Relaxed structures: amorphous Ta42Sc36Hf22 oxide

A learned potential made each cell by melting and quenching, and DFT then relaxed it at 0 K.

A cell of the glass, with its volume free (Hf7O67Sc12Ta14), relaxed in r2SCAN+rVV10:
100
Lattice="10.7108 0 0 0 10.7108 0 0 0 10.7108" pbc="T T T"
Ta 0.816 4.418 0.323
O 1.825 10.389 0.446
Ta 4.139 6.382 0.507
O 9.815 3.553 0.627
O 7.419 4.507 0.613
Ta 10.375 7.769 0.716
O 6.34 2.184 0.852
O 6.521 10.057 0.941
O 9.173 1.037 0.956
O 4.415 4.469 1.164
O 0.275 6.04 1.23
O 5.976 6.83 1.336
O 8.573 7.027 1.418
O 3.54 1.697 1.642
Sc 8.116 2.965 1.877
O 10.27 9.176 1.934
O 3.355 6.981 2.039
Ta 2.514 0.109 2.058
O 1.681 3.803 2.135
Sc 8.387 10.169 2.063
Sc 5.578 0.818 2.332
O 4.2 9.991 2.434
Ta 3.634 3.526 2.54
O 7.542 1.104 2.948
O 0.972 0.919 3.019
Ta 7.153 6.865 3.008
O 7.183 4.732 3.16
O 2 9.263 3.219
O 5.287 2.67 3.265
O 7.633 8.708 3.305
O 9.482 3.037 3.385
Sc 3.877 8.141 3.65
O 4.185 4.84 3.809
Hf 0.695 2.954 3.871
O 5.614 7.095 3.962
Ta 0.434 9.942 4.113
O 2.738 2.613 4.167
O 9.255 10.451 4.161
O 8.613 6.573 4.333
O 5.755 0.403 4.517
Ta 5.758 4.048 4.587
Sc 8.762 4.564 4.635
O 0.272 4.747 4.69
O 10.689 8.192 4.689
Ta 7.642 0.866 4.946
O 7.323 2.819 5.003
Sc 1.012 6.551 5.198
O 2.902 7.084 5.153
Sc 8.685 8.445 5.25
O 4.475 9.051 5.418
O 6.884 5.203 5.582
O 1.167 10.647 5.628
O 0.856 2.485 5.945
O 7.337 9.799 6.031
O 4.595 3.587 6.107
O 9.081 1.312 6.213
Hf 2.955 2.345 6.155
Ta 5.395 10.431 6.42
O 8.927 4.379 6.728
O 3.868 0.783 6.81
O 6.551 1.29 6.766
Hf 3.99 7.579 6.856
O 0.551 6.103 7.013
O 9.826 9.5 6.964
O 8.169 7.503 7.062
Hf 0.027 0.58 7.254
Sc 0.217 4.104 7.255
Ta 7.418 5.77 7.373
O 5.601 6.38 7.357
Sc 7.996 2.567 7.457
O 3.17 5.907 7.753
O 2.355 8.301 7.843
O 2.542 3.225 7.897
O 4.984 9.185 7.878
O 6.552 3.935 8.083
Sc 4.475 4.488 8.063
O 10.188 2.43 8.214
Hf 8.47 9.187 8.404
O 1.729 0.376 8.482
Sc 1.565 6.522 8.693
O 7.022 10.527 8.934
O 8.321 5.638 9.019
O 9.721 0.135 9.142
O 0.397 4.852 9.249
Sc 2.869 1.854 9.433
O 4.567 2.962 9.529
O 6.792 8.083 9.505
Hf 2.55 9.45 9.453
O 8.033 2.486 9.563
O 4.13 0.077 9.855
O 5.535 5.445 9.87
O 9.282 8.084 9.915
Ta 5.729 9.643 9.957
Ta 9.848 1.859 10.124
Ta 6.345 3.456 10.157
O 1.19 8.023 10.238
O 4.132 8.15 10.25
O 1.126 2.45 10.412
O 2.525 5.504 10.471
Hf 7.417 6.464 10.558

A cell of the glass, with its volume free (Hf7O67Sc12Ta14), relaxed in r2SCAN+rVV10:
100
Lattice="10.6527 0 0 0 10.6527 0 0 0 10.6527" pbc="T T T"
Ta 2.376 1.5 0.059
Hf 2.608 8.017 0.285
Ta 10.41 9.93 0.286
O 3.662 4.557 0.539
Ta 7.317 5.363 0.601
O 10.286 2.277 0.732
O 3.811 0.732 1.059
O 6.247 9.46 1.09
O 9.029 0.316 1.151
Sc 8.033 2.183 1.335
O 9.207 8.555 1.261
O 0.952 8.701 1.407
O 1.138 0.441 1.542
O 2.061 6.518 1.55
O 0.313 4.532 1.584
O 5.857 6.253 1.591
Sc 10.508 6.757 1.598
O 2.219 2.57 1.764
O 8.673 5.698 1.837
O 6.674 3.851 1.881
O 3.483 8.823 1.943
Hf 2.326 4.633 2.045
Ta 7.856 9.704 2.161
O 6.925 0.997 2.518
Ta 0.413 2.124 2.632
Sc 5.293 8.251 2.601
O 9.28 2.754 3.029
Hf 1.942 9.7 3.047
Ta 5.727 4.9 3.169
O 7.399 8.106 3.199
O 3.888 4.31 3.296
O 10.468 6.361 3.526
Sc 9.313 4.734 3.65
O 1.241 3.498 3.761
O 8.604 10.444 3.756
O 3.198 0.41 3.943
O 0.48 0.691 3.896
O 5.092 6.737 3.941
O 5.778 9.73 4.048
Sc 3.883 2.379 4.179
O 7.316 5.12 4.227
O 5.794 3.186 4.353
O 0.739 8.822 4.37
Sc 7.006 1.169 4.53
O 3.288 8.52 4.551
O 2.139 5.959 4.988
Hf 7.192 8.436 5.245
Hf 9.991 10.059 5.153
Sc 0.158 6.976 5.383
Ta 4.191 10.098 5.359
O 7.978 2.89 5.55
Ta 3.744 6.756 5.456
O 9.174 8.179 5.452
O 5.109 1.125 5.586
O 10.019 4.768 5.652
Sc 1.46 4.012 5.762
O 4.828 5.143 5.839
O 3.056 2.801 5.858
Ta 6.566 4.358 6.026
O 7.77 10.36 5.976
O 7.035 6.438 6.246
O 5.38 8.773 6.223
O 0.309 2.371 6.303
Ta 9.435 3.159 6.874
O 3.144 10.422 6.945
O 10.35 10.433 7.045
O 1.097 7.973 7.053
O 3.659 7.371 7.19
O 5.895 3.002 7.295
Sc 4.102 2.072 7.395
O 1.489 5.261 7.418
O 7.789 4.571 7.631
O 9.729 6.652 7.785
O 7.38 8.383 7.795
Sc 1.324 9.812 7.921
O 8.461 1.825 7.977
Ta 7.906 6.581 8.045
Sc 8.135 10.434 7.986
Hf 5.184 8.423 8.23
O 3.738 3.928 8.318
O 10.124 3.874 8.495
Ta 0.984 6.647 8.477
O 6.05 10.332 8.611
O 5.609 6.56 8.789
Sc 7.086 2.947 9.012
O 3.777 1.375 9.328
O 9.38 9.783 9.436
Ta 4.275 5.138 9.51
O 2.811 6.501 9.526
O 1.111 8.442 9.582
O 1.216 0.266 9.754
O 4.105 9.018 9.863
O 1.616 3.167 9.975
O 6.036 4.413 9.983
O 7.957 6.574 9.96
O 0.14 5.895 10.146
Ta 10.549 3.905 10.338
O 6.726 1.589 10.44
Hf 5.274 0.178 10.452
O 8.449 3.804 10.532

A cell of the glass, with its volume free (Hf8O69Sc12Ta14), relaxed in r2SCAN+rVV10:
103
Lattice="10.996 0 0 0 10.996 0 0 0 10.996" pbc="T T T"
Hf 4.006 1.734 0.103
Sc 10.754 7.685 0.515
O 0.731 9.481 0.457
O 7.131 9.947 0.514
O 9.375 4.543 0.579
Ta 2.381 4.809 0.615
O 6.872 6.152 0.659
Sc 2.695 9.567 0.709
Hf 8.854 2.508 0.848
O 3.818 3.623 0.823
O 10.039 0.696 1.039
O 1.641 6.744 1.008
O 5.442 1.322 1.401
O 4.183 6.521 1.601
O 2.732 0.576 1.654
Ta 0.833 1.257 1.721
O 1.36 3.021 1.73
O 9.349 7.056 1.689
O 4.573 9.72 1.837
Ta 8.142 5.646 1.92
O 7.583 3.633 2.078
Ta 6.279 10.469 2.1
O 7.792 0.987 2.326
O 2.028 5.133 2.719
Ta 2.811 6.918 2.706
O 2.405 8.776 2.719
O 10.244 2.323 2.803
Sc 6.301 2.401 2.998
O 6.939 9.193 3.299
Sc 0.466 4.019 3.435
O 9.706 5.057 3.41
Sc 3.342 10.555 3.407
O 1.051 0.429 3.528
O 7.187 6.172 3.489
O 5.315 0.418 3.805
Ta 9.167 1.043 3.835
O 9.233 10.243 4.046
O 3.79 6.524 4.356
O 5.915 3.722 4.499
O 7.617 1.745 4.642
O 9.817 7.698 4.66
O 1.421 2.91 4.86
Sc 5.853 5.689 4.873
Hf 8.053 8.771 4.934
O 4.08 9.223 5.14
O 3.139 0.66 5.201
O 0.439 5.158 5.22
Ta 9.609 5.847 5.191
Ta 1.281 0.983 5.431
O 10.183 1.43 5.469
O 1.561 7.895 5.484
Hf 5.199 10.921 5.814
O 8.604 4.408 5.936
O 7.636 6.835 5.926
Ta 3.391 7.69 5.977
O 6.796 9.882 6.028
Hf 7.139 3.05 6.106
O 0.612 10.401 6.198
O 4.982 6.672 6.523
Ta 10.971 8.38 6.546
Hf 1.593 4.116 6.565
O 9.294 9.369 6.625
O 5.714 1.658 6.848
O 3.55 3.687 6.944
O 10.267 6.632 6.933
O 6.186 4.616 6.969
Sc 9.602 0.301 7.17
O 1.624 1.941 7.199
O 2.417 5.985 7.298
O 8.242 1.893 7.44
O 4.017 10.791 7.579
Sc 3.797 1.868 7.806
Ta 7.321 6.097 7.785
O 3.491 8.298 7.81
Sc 4.309 5.259 7.903
O 0.325 3.884 8.114
O 0.733 8.554 8.214
O 7.72 7.811 8.494
O 10.993 0.563 8.588
O 8.523 5.058 8.695
Hf 6.958 1.282 8.864
O 6.17 10.402 8.854
O 5.855 5.943 9.026
Sc 1.937 7.143 9.056
Ta 4.364 9.54 9.067
O 8.56 10.797 9.073
Ta 0.835 2.194 9.168
O 5.136 2.016 9.421
O 2.727 2.379 9.449
Hf 10.198 4.755 9.728
Ta 7.618 9.218 9.78
O 0.12 6.513 9.876
O 3.321 5.642 10.03
O 5.714 8.42 10.017
O 10.122 2.652 10.071
O 3.195 8.328 10.227
Sc 10.454 10.604 10.349
O 3.693 10.798 10.304
O 7.551 2.025 10.546
O 1.127 4.099 10.486
O 9.359 8.83 10.471
O 1.136 1.06 10.784
Sc 5.169 6.649 10.789

A cell of the glass, with its volume free (Hf7O67Sc12Ta14), relaxed in r2SCAN+rVV10:
100
Lattice="10.9922 0 0 0 10.9922 0 0 0 10.9922" pbc="T T T"
O 6.258 2.822 0.203
Sc 0.54 8.058 0.227
Ta 5.71 6.92 0.254
Ta 3.839 10.064 0.336
Hf 6.804 0.911 0.599
O 9.345 4.657 0.554
O 8.718 1.956 0.722
Hf 8.565 9.033 0.862
O 6.78 5.394 1.036
O 2.849 0.88 1.057
Ta 2.411 2.73 1.14
O 2.046 9.129 1.148
O 3.863 3.769 1.189
O 0.581 3.527 1.346
O 10.48 9.333 1.8
O 7.187 10.25 1.849
Sc 0.808 10.879 1.788
O 9.068 7.254 1.876
Sc 5.834 3.503 2.035
O 5.213 7.152 2.147
O 4.358 10.007 2.232
Sc 9.668 2.946 2.351
Ta 8.212 5.623 2.44
O 5.765 1.412 2.461
O 7.787 3.689 2.638
O 10.651 1.175 2.76
O 2.26 2.408 3.032
Sc 2.999 8.641 2.982
O 9.867 5.005 3.162
Sc 3.851 0.847 3.257
O 2.174 10.61 3.433
O 3.219 6.692 3.49
O 5.156 4.524 3.615
Sc 10.175 8.4 3.621
O 8.33 1.087 3.848
O 8.192 9.041 3.809
Hf 6.931 10.767 3.751
O 7.2 6.327 3.897
Ta 5.064 6.304 3.962
O 1.117 8.162 4.196
O 10.662 2.991 4.576
Ta 10.076 1.047 4.749
O 1.569 4.757 4.661
O 5.09 0.149 4.778
O 10.489 10.131 4.763
Ta 1.734 2.899 4.888
O 5.785 8.111 4.876
O 9.418 7.074 4.986
O 3.557 2.215 5.077
Sc 10.433 5.115 5.116
O 3.294 8.839 5.13
Sc 2.321 6.73 5.318
Hf 1.537 10.034 5.301
O 1.032 1.046 5.355
Ta 7.727 8.004 5.413
O 4.256 6.072 5.768
O 7.172 9.941 5.849
Hf 5.018 9.57 6.131
O 9.176 1.309 6.33
O 6.526 2.248 6.545
O 0.678 6.153 6.509
Hf 4.723 1.591 6.634
O 9.148 4.825 6.613
O 1.66 3.088 6.839
O 6.815 6.631 6.811
O 3.155 10.668 6.811
O 8.629 8.234 7.186
O 0.898 9.475 7.207
O 2.594 7.377 7.41
O 5.671 0.047 7.521
Hf 7.592 0.836 7.475
Ta 8.49 6.119 7.712
Sc 4.668 6.538 7.737
O 4.545 8.616 7.879
Ta 2.654 9.282 8.148
O 3.994 2.567 8.232
Ta 1.096 6.388 8.33
Sc 10.143 9.005 8.338
O 2.976 5.269 8.423
Ta 2.413 3.504 8.473
O 10.188 6.823 8.487
O 9.475 10.924 8.465
O 0.582 4.547 8.737
O 7.866 5.19 9.144
O 7.715 1.78 9.23
O 1.313 8.169 9.316
O 5.215 6.121 9.635
O 10.002 2.898 9.713
O 2.781 10.334 9.668
Ta 9.594 1.01 10.077
O 1.812 3.02 10.254
O 9.893 8.702 10.328
Sc 7.868 3.594 10.362
O 5.285 0.029 10.682
Ta 10.981 4.312 10.673
O 0.76 6.073 10.734
O 8.269 10.709 10.719
O 0.159 0.501 10.933
O 7.164 7.966 10.881
O 4.35 8.325 10.923

A cell of the glass, with its volume free (Hf7O67Sc12Ta14), relaxed in r2SCAN+rVV10:
100
Lattice="10.8073 0 0 0 10.8073 0 0 0 10.8073" pbc="T T T"
O 2.01 3.478 0.007
O 9.94 4.258 0.093
O 4.429 10.749 0.291
O 4.263 5.069 0.49
Ta 6.037 5.581 0.502
Ta 10.35 6.125 0.487
Sc 4.85 8.801 0.681
O 8.323 5.867 0.951
Ta 8.26 3.682 1.139
Sc 2.577 6.182 1.123
Ta 0.733 9.209 1.065
O 10.031 7.862 1.247
Sc 8.455 0.466 1.265
O 6.125 7.325 1.293
O 4.311 2.374 1.515
O 1.776 10.706 1.631
O 7.247 2.063 1.72
Sc 8.033 7.975 1.686
O 0.284 2.38 1.785
O 10.171 10.257 1.94
O 6.525 4.48 2.03
O 0.642 5.505 1.965
O 1.736 7.996 2.061
Sc 3.666 0.485 2.179
O 7.344 9.823 2.187
O 4.064 9.311 2.461
O 9.124 3.846 2.757
Hf 5.728 2.692 2.855
O 3.636 6.335 2.933
Hf 0.44 0.857 3.006
O 8.98 0.987 3.289
Sc 0.143 4.098 3.459
O 5.162 0.895 3.64
O 8.422 7.87 3.626
O 2.37 1.224 3.726
O 2.175 3.856 3.777
Sc 2.904 8.412 3.776
Sc 7.975 9.811 4.096
O 4.929 4.017 4.204
Ta 3.348 5.182 4.379
O 1.177 9.702 4.361
O 7.221 2.918 4.523
O 0.038 2.205 4.604
O 7.854 5.543 4.715
Ta 8.606 1.712 5.029
O 2.309 6.708 5.085
O 4.1 9.465 5.144
O 7.094 0.491 5.328
Hf 2.1 2.189 5.409
Ta 5.067 0.173 5.503
O 0.111 4.811 5.462
Ta 8.261 7.194 5.492
O 9.503 10.684 5.459
Hf 6.384 4.539 5.646
O 10.038 8.128 5.589
O 6.98 8.612 5.569
O 4.633 5.656 5.935
O 3.916 1.517 6.02
Ta 0.329 9.824 6.034
O 2.695 4.026 6.221
Sc 0.636 6.742 6.198
O 1.312 0.645 6.599
O 9.077 2.642 6.629
O 6.917 6.374 6.906
O 9.464 6.194 6.991
O 1.294 8.521 7.137
O 6.442 3.395 7.217
Hf 10.145 4.15 7.246
O 5.423 10.408 7.365
Ta 3.431 5.331 7.478
Sc 5.743 8.324 7.678
O 1.654 5.997 7.879
O 4.012 7.163 8.001
O 7.888 8.375 8.05
O 10.323 10.16 8.019
O 7.841 0.749 8.382
O 0.331 3.185 8.628
O 8.54 4.432 8.551
Ta 8.125 6.314 8.56
Sc 1.474 0.143 8.742
O 3.112 9.704 8.677
Hf 7.29 2.662 8.842
O 4.066 4.285 8.781
Ta 8.651 9.963 8.784
Hf 2.271 7.812 9.006
Ta 4.602 0.104 9.189
O 3.069 1.366 9.204
O 5.576 1.793 9.447
O 5.674 9.206 9.522
O 6.52 6.404 9.566
O 9.554 6.899 9.593
O 1.034 9.16 10.018
O 0.411 0.882 10.239
Sc 3.895 2.981 10.368
O 6.812 3.945 10.423
O 1.189 6.504 10.401
Ta 0.351 2.701 10.552
O 8.623 9.79 10.61
O 8.845 2.158 10.682
O 3.425 7.647 10.718

A cell of the glass, with its volume free (Hf8O69Sc12Ta14), relaxed in r2SCAN+rVV10:
103
Lattice="10.9169 0 0 0 10.9169 0 0 0 10.9169" pbc="T T T"
Sc 4.412 2.337 0.049
O 5.847 6.132 0.02
Ta 2.321 8.691 0.13
Hf 3.844 5.819 0.471
O 6.142 3.006 1.028
O 4.738 0.663 1.161
O 3.76 4.005 1.235
O 9.675 4.429 1.26
O 5.112 8.675 1.282
O 8.944 10.23 1.31
Ta 7.869 3.64 1.371
O 2.464 7.07 1.36
O 8.849 2.044 1.522
Hf 0.156 2.857 1.595
Hf 6.549 7.301 1.575
O 0.51 8.59 1.667
O 2.719 9.632 1.794
O 7.158 5.353 2.056
O 2.042 2.106 2.21
Ta 9.685 8.902 2.238
O 4.728 6.224 2.303
Ta 4.618 10.198 2.304
O 8.585 7.39 2.372
Sc 5.274 4.192 2.61
O 0.876 4.474 2.707
Hf 1.947 8.077 3.21
O 10.608 1.685 3.315
O 6.306 10.145 3.352
O 7.443 3.563 3.525
O 4.731 2.6 3.629
O 6.484 7.248 3.727
O 3.642 0.21 3.757
Ta 2.972 2.058 3.78
Sc 8.214 5.747 3.773
O 3.854 8.568 3.935
O 9.817 9.649 3.94
O 0.261 7.091 4.099
O 2.668 6.336 4.193
Sc 9.045 2.609 4.259
Ta 1 5.22 4.362
Ta 4.753 6.817 4.366
O 9.791 4.594 4.474
O 5.109 4.965 4.59
Hf 0.085 0.312 4.738
O 1.331 9.507 4.68
O 8.165 0.86 4.797
O 2.213 3.58 4.776
Ta 6.993 10.316 5.108
O 1.898 1.114 5.258
Sc 6.272 3.653 5.624
O 7.852 8.713 5.59
Sc 3.247 10.143 5.56
O 7.508 5.382 5.658
Sc 10.334 8.408 5.651
O 5.28 10.503 5.833
O 10.408 2.07 5.856
O 5.349 7.359 6.122
O 0.603 4.759 6.221
O 8.215 2.969 6.344
O 9.485 6.744 6.288
O 4.633 2.7 6.383
O 9.983 10.562 6.387
Sc 1.295 2.767 6.493
Hf 9.495 4.695 6.727
Hf 7.411 7.067 6.806
O 7.3 0.219 7.144
Ta 8.943 1.198 7.08
O 2.949 8.686 7.076
O 3.289 0.267 7.325
O 3.786 5.561 7.525
O 0.339 8.594 7.478
O 6.146 4.212 7.704
Sc 5.173 0.408 7.841
Ta 4.17 3.692 7.937
Hf 4.182 7.486 7.999
O 0.798 1.063 8.12
O 2.298 3.294 8.157
O 8.375 8.314 8.154
O 8.287 5.533 8.251
Sc 1.95 10.171 8.335
O 10.453 3.79 8.354
O 6.174 6.862 8.49
O 5.55 9.308 8.472
O 8.983 1.585 8.838
O 4.854 2.067 8.971
Ta 10.188 8.384 8.985
Ta 6.57 5.169 9.311
Ta 1.059 2.344 9.543
Ta 7.209 9.369 9.464
O 9.243 9.929 9.645
O 4.681 4.438 9.761
O 10.297 6.772 9.868
O 3.263 7.246 9.885
O 3.211 9.858 9.92
Sc 9.973 4.832 10.046
O 0.795 9.15 9.986
O 6.982 0.147 10.148
O 2.565 1.757 10.335
O 7.911 4.225 10.38
Sc 8.906 0.723 10.745
O 0.794 3.922 10.72
O 10.852 1.498 10.913
O 7.419 8.22 10.881
